Relaxed structures: P-3m1 MgBr2(0001) on P21/c As2S3(010)

12 cells of MgBr2(0001) on 3 of As2S3(010), with [1-210] along [101]; the film is strained by +0.1% and −3.6% in the plane and +1.4% along its normal. The learned potential PET-MAD placed the film on the substrate, for up to three pairs of terminations. DFT then relaxed up to 6 Å on each side of the interface, with the rest of the substrate held and the rest of the film rigid, and the same atoms of each slab alone.

The interface (48 As, 72 Br, 36 Mg and 72 S atoms), relaxed in r2SCAN+rVV10:
228
Lattice="-0.0884 11.4716 0 -12.7733 0 0 0 0 50.4" pbc="T T F"
S -12.666 9.723 7.175
S -8.408 9.723 7.175
S -4.15 9.723 7.175
S -12.615 4.653 7.27
S -8.357 4.653 7.27
S -4.099 4.653 7.27
As -11.175 11.314 7.852
As -6.918 11.314 7.852
As -2.66 11.314 7.852
As -11.111 3.079 7.952
As -6.853 3.079 7.952
As -2.595 3.079 7.952
S -10.304 7.175 8.175
S -6.046 7.175 8.175
S -1.788 7.175 8.175
S -12.395 1.438 8.897
S -8.138 1.438 8.897
S -3.88 1.438 8.897
As -9.003 5.612 9.212
As -4.746 5.612 9.212
As -0.488 5.612 9.212
As -9.024 8.818 9.153
As -4.766 8.818 9.153
As -0.508 8.818 9.153
S -10.543 10.385 9.8
S -6.286 10.385 9.8
S -2.028 10.385 9.8
S -10.49 4.006 9.926
S -6.232 4.006 9.926
S -1.974 4.006 9.926
S -10.749 7.484 11.983
S -6.491 7.484 11.983
S -2.233 7.484 11.983
S -10.694 1.14 12.163
S -6.436 1.14 12.163
S -2.178 1.14 12.163
As -12.223 5.888 12.713
As -7.965 5.888 12.713
As -3.707 5.888 12.713
As -12.203 2.692 12.837
As -7.945 2.692 12.837
As -3.688 2.692 12.837
S -8.847 10.07 12.98
S -4.589 10.07 12.98
S -0.331 10.07 12.98
S -10.932 4.334 13.816
S -6.674 4.334 13.816
S -2.416 4.334 13.816
As -10.119 8.428 13.959
As -5.861 8.428 13.959
As -1.603 8.428 13.959
As -10.05 0.152 14.083
As -5.792 0.152 14.083
As -1.534 0.152 14.083
S -8.609 6.875 14.633
S -4.351 6.875 14.633
S -0.093 6.875 14.633
S -8.576 1.748 14.813
S -4.318 1.748 14.813
S -0.06 1.748 14.813
S -12.802 9.724 16.788
S -8.544 9.724 16.788
S -4.286 9.724 16.788
S -12.768 4.596 16.968
S -8.511 4.596 16.968
S -4.253 4.596 16.968
As -11.328 11.32 17.518
As -7.07 11.32 17.518
As -2.812 11.32 17.518
As -11.259 3.043 17.641
As -7.001 3.043 17.641
As -2.743 3.043 17.641
S -10.446 7.137 17.785
S -6.188 7.137 17.785
S -1.93 7.137 17.785
S -12.53 1.402 18.621
S -8.273 1.402 18.621
S -4.015 1.402 18.621
As -9.174 8.779 18.764
As -4.916 8.779 18.764
As -0.658 8.779 18.764
As -9.154 5.584 18.888
As -4.897 5.584 18.888
As -0.639 5.584 18.888
S -10.684 10.332 19.438
S -6.426 10.332 19.438
S -2.168 10.332 19.438
S -10.628 3.988 19.618
S -6.371 3.988 19.618
S -2.113 3.988 19.618
S -6.696 7.514 21.604
S -6.635 1.075 21.737
S -10.988 7.528 21.722
S -10.93 1.07 21.83
S -2.425 7.527 21.764
S -2.369 1.071 21.877
As -8.135 2.658 22.346
As -8.152 5.886 22.297
As -12.405 2.683 22.427
As -3.889 2.662 22.432
As -12.425 5.878 22.395
As -3.905 5.889 22.38
S -9.068 10.052 22.746
S -4.76 10.051 22.703
S -0.52 10.053 22.867
S -6.86 4.306 23.329
S -11.108 4.312 23.413
S -2.652 4.311 23.462
As -6.093 8.42 23.6
As -6.024 0.166 23.711
As -10.3 8.383 23.71
As -10.242 0.208 23.801
As -1.798 8.382 23.775
As -1.727 0.219 23.867
S -8.771 6.786 24.273
S -4.654 6.809 24.306
S -8.729 1.81 24.361
S -4.597 1.787 24.402
S -0.247 1.852 24.441
S -0.3 6.766 24.37
Br -6.558 0.605 27.477
Br -9.804 2.511 27.547
Br -6.592 4.415 27.468
Br -0.197 4.41 27.539
Br -9.828 6.326 27.531
Br -3.366 6.317 27.535
Br -6.616 8.235 27.456
Br -0.229 8.262 27.538
Br -9.831 10.156 27.479
Br -3.431 10.158 27.478
Br -0.171 0.569 27.574
Br -3.336 2.518 27.553
Mg -8.698 0.604 29.021
Mg -5.511 2.524 29.009
Mg -8.72 4.42 29.03
Mg -5.541 6.317 28.994
Mg -8.755 8.237 29.007
Mg -2.374 8.246 29.047
Mg -5.577 10.155 28.991
Mg -2.317 0.593 29.068
Mg -11.913 2.518 29.086
Mg -2.32 4.42 29.081
Mg -11.943 6.319 29.063
Mg -11.959 10.15 29.076
Br -4.469 0.589 30.548
Br -7.644 2.508 30.547
Br -7.673 6.34 30.535
Br -4.527 8.249 30.534
Br -7.714 10.153 30.521
Br -10.819 0.586 30.582
Br -1.267 2.502 30.612
Br -10.85 4.427 30.594
Br -4.489 4.426 30.563
Br -1.295 6.345 30.595
Br -10.879 8.248 30.568
Br -1.346 10.148 30.587
Br -6.603 0.605 33.871
Br -0.216 0.605 33.871
Br -9.811 2.517 33.871
Br -3.424 2.517 33.871
Br -6.633 4.429 33.871
Br -0.246 4.429 33.871
Br -9.841 6.341 33.871
Br -3.454 6.341 33.871
Br -6.662 8.253 33.871
Br -0.275 8.253 33.871
Br -9.87 10.165 33.871
Br -3.483 10.165 33.871
Mg -8.739 0.607 35.391
Mg -2.353 0.607 35.391
Mg -11.947 2.519 35.391
Mg -5.561 2.519 35.391
Mg -8.769 4.431 35.391
Mg -2.382 4.431 35.391
Mg -11.977 6.343 35.391
Mg -5.59 6.343 35.391
Mg -8.798 8.255 35.391
Mg -2.412 8.255 35.391
Mg -12.006 10.167 35.391
Mg -5.62 10.167 35.391
Br -10.876 0.607 36.913
Br -4.489 0.607 36.913
Br -7.697 2.519 36.913
Br -1.311 2.519 36.913
Br -10.906 4.431 36.913
Br -4.519 4.431 36.913
Br -7.727 6.343 36.913
Br -1.34 6.343 36.913
Br -10.935 8.255 36.913
Br -4.548 8.255 36.913
Br -7.756 10.167 36.913
Br -1.37 10.167 36.913
Br -6.641 0.607 40.222
Br -0.255 0.607 40.222
Br -9.849 2.518 40.222
Br -3.463 2.518 40.222
Br -6.671 4.43 40.222
Br -0.284 4.43 40.222
Br -9.879 6.342 40.222
Br -3.492 6.342 40.222
Br -6.7 8.254 40.222
Br -0.314 8.254 40.222
Br -9.908 10.166 40.222
Br -3.522 10.166 40.222
Mg -8.782 0.609 41.743
Mg -2.395 0.609 41.743
Mg -11.99 2.521 41.743
Mg -5.603 2.521 41.743
Mg -8.811 4.433 41.743
Mg -2.425 4.433 41.743
Mg -12.019 6.345 41.743
Mg -5.633 6.345 41.743
Mg -8.841 8.257 41.743
Mg -2.454 8.257 41.743
Mg -12.049 10.169 41.743
Mg -5.662 10.169 41.743
Br -10.92 0.61 43.274
Br -4.533 0.61 43.274
Br -7.741 2.522 43.274
Br -1.355 2.522 43.274
Br -10.949 4.434 43.274
Br -4.563 4.434 43.274
Br -7.771 6.346 43.274
Br -1.384 6.346 43.274
Br -10.979 8.258 43.274
Br -4.592 8.258 43.274
Br -7.8 10.17 43.274
Br -1.413 10.17 43.274

The strained slab of P-3m1 MgBr2(0001) alone (72 Br and 36 Mg atoms), relaxed in r2SCAN+rVV10:
108
Lattice="-0.0884 11.4716 0 -12.7733 0 0 0 0 28.8" pbc="T T F"
Br -6.601 0.594 6.53
Br -0.216 0.596 6.527
Br -9.809 2.506 6.528
Br -3.424 2.507 6.527
Br -6.632 4.417 6.527
Br -0.244 4.419 6.527
Br -9.839 6.33 6.528
Br -3.453 6.33 6.526
Br -6.661 8.242 6.526
Br -0.273 8.242 6.527
Br -9.868 10.156 6.527
Br -3.482 10.156 6.525
Mg -5.625 10.162 8.05
Mg -8.743 0.599 8.058
Mg -2.357 0.6 8.056
Mg -11.951 2.511 8.055
Mg -5.565 2.512 8.058
Mg -8.772 4.423 8.056
Mg -2.387 4.423 8.054
Mg -11.98 6.335 8.056
Mg -5.594 6.335 8.055
Mg -8.803 8.248 8.055
Mg -2.416 8.248 8.053
Mg -12.011 10.159 8.054
Br -10.882 0.599 9.577
Br -4.495 0.6 9.577
Br -7.703 2.511 9.58
Br -1.315 2.512 9.576
Br -10.911 4.423 9.578
Br -4.525 4.423 9.578
Br -7.733 6.335 9.577
Br -1.347 6.335 9.575
Br -10.94 8.248 9.578
Br -4.555 8.247 9.573
Br -7.761 10.158 9.577
Br -1.375 10.158 9.575
Br -6.666 0.607 12.872
Br -0.279 0.607 12.872
Br -9.874 2.518 12.872
Br -3.487 2.518 12.872
Br -6.695 4.43 12.872
Br -0.309 4.43 12.872
Br -9.903 6.342 12.872
Br -3.517 6.342 12.872
Br -6.725 8.254 12.872
Br -0.338 8.254 12.872
Br -9.933 10.166 12.872
Br -3.546 10.166 12.872
Mg -8.802 0.609 14.393
Mg -2.416 0.609 14.393
Mg -12.01 2.52 14.393
Mg -5.624 2.52 14.393
Mg -8.832 4.432 14.393
Mg -2.445 4.432 14.393
Mg -12.04 6.344 14.393
Mg -5.653 6.344 14.393
Mg -8.861 8.256 14.393
Mg -2.474 8.256 14.393
Mg -12.069 10.168 14.393
Mg -5.683 10.168 14.393
Br -10.939 0.608 15.914
Br -4.552 0.608 15.914
Br -7.761 2.52 15.914
Br -1.374 2.52 15.914
Br -10.969 4.432 15.914
Br -4.582 4.432 15.914
Br -7.79 6.344 15.914
Br -1.403 6.344 15.914
Br -10.998 8.256 15.914
Br -4.611 8.256 15.914
Br -7.819 10.168 15.914
Br -1.433 10.168 15.914
Br -6.704 0.608 19.223
Br -0.318 0.608 19.223
Br -9.912 2.52 19.223
Br -3.526 2.52 19.223
Br -6.734 4.431 19.223
Br -0.347 4.431 19.223
Br -9.942 6.343 19.223
Br -3.555 6.343 19.223
Br -6.763 8.255 19.223
Br -0.377 8.255 19.223
Br -9.971 10.167 19.223
Br -3.585 10.167 19.223
Mg -8.845 0.61 20.745
Mg -2.458 0.61 20.745
Mg -12.053 2.522 20.745
Mg -5.666 2.522 20.745
Mg -8.874 4.434 20.745
Mg -2.488 4.434 20.745
Mg -12.082 6.346 20.745
Mg -5.696 6.346 20.745
Mg -8.904 8.258 20.745
Mg -2.517 8.258 20.745
Mg -12.112 10.17 20.745
Mg -5.725 10.17 20.745
Br -10.983 0.611 22.275
Br -4.596 0.611 22.275
Br -7.804 2.523 22.275
Br -1.418 2.523 22.275
Br -11.012 4.435 22.275
Br -4.626 4.435 22.275
Br -7.834 6.347 22.275
Br -1.447 6.347 22.275
Br -11.042 8.259 22.275
Br -4.655 8.259 22.275
Br -7.863 10.171 22.275
Br -1.476 10.171 22.275
